Relaxed crystal structures

MoBe (Cmcm), relaxed in r2SCAN:
{"group": "Cmcm", "cell": {"a": 3.197, "b": 8.857, "c": 3.264}, "sites": [["Mo", "4c", 0, 0.1558, 0.25], ["Be", "4c", 0, 0.4321, 0.25]]}

ZrCo (Cmcm), relaxed in r2SCAN:
{"group": "Cmcm", "cell": {"a": 3.256, "b": 9.516, "c": 4.234}, "sites": [["Zr", "4c", 0, 0.1399, 0.25], ["Co", "4c", 0, 0.4159, 0.25]]}

ZrCo (Cmcm), no spin, relaxed in r2SCAN:
{"group": "Cmcm", "cell": {"a": 3.224, "b": 9.667, "c": 4.116}, "sites": [["Zr", "4c", 0, 0.1394, 0.25], ["Co", "4c", 0, 0.416, 0.25]]}

ZrRh (Cmcm), relaxed in r2SCAN:
{"group": "Cmcm", "cell": {"a": 3.215, "b": 10.057, "c": 4.454}, "sites": [["Zr", "4c", 0, 0.1404, 0.25], ["Rh", "4c", 0, 0.4067, 0.25]]}

ZrIr (Cmcm), no spin, relaxed in r2SCAN:
{"group": "Cmcm", "cell": {"a": 3.178, "b": 10.214, "c": 4.484}, "sites": [["Zr", "4c", 0, 0.1424, 0.25], ["Ir", "4c", 0, 0.4076, 0.25]]}

TiPt (Cmcm), no spin, relaxed in r2SCAN:
{"group": "Cmcm", "cell": {"a": 3.038, "b": 9.949, "c": 4.257}, "sites": [["Ti", "4c", 0, 0.1457, 0.25], ["Pt", "4c", 0, 0.4072, 0.25]]}

TiPd (Cmcm), relaxed in r2SCAN:
{"group": "Cmcm", "cell": {"a": 2.847, "b": 9.963, "c": 4.448}, "sites": [["Ti", "4c", 0, 0.1494, 0.25], ["Pd", "4c", 0, 0.4113, 0.25]]}
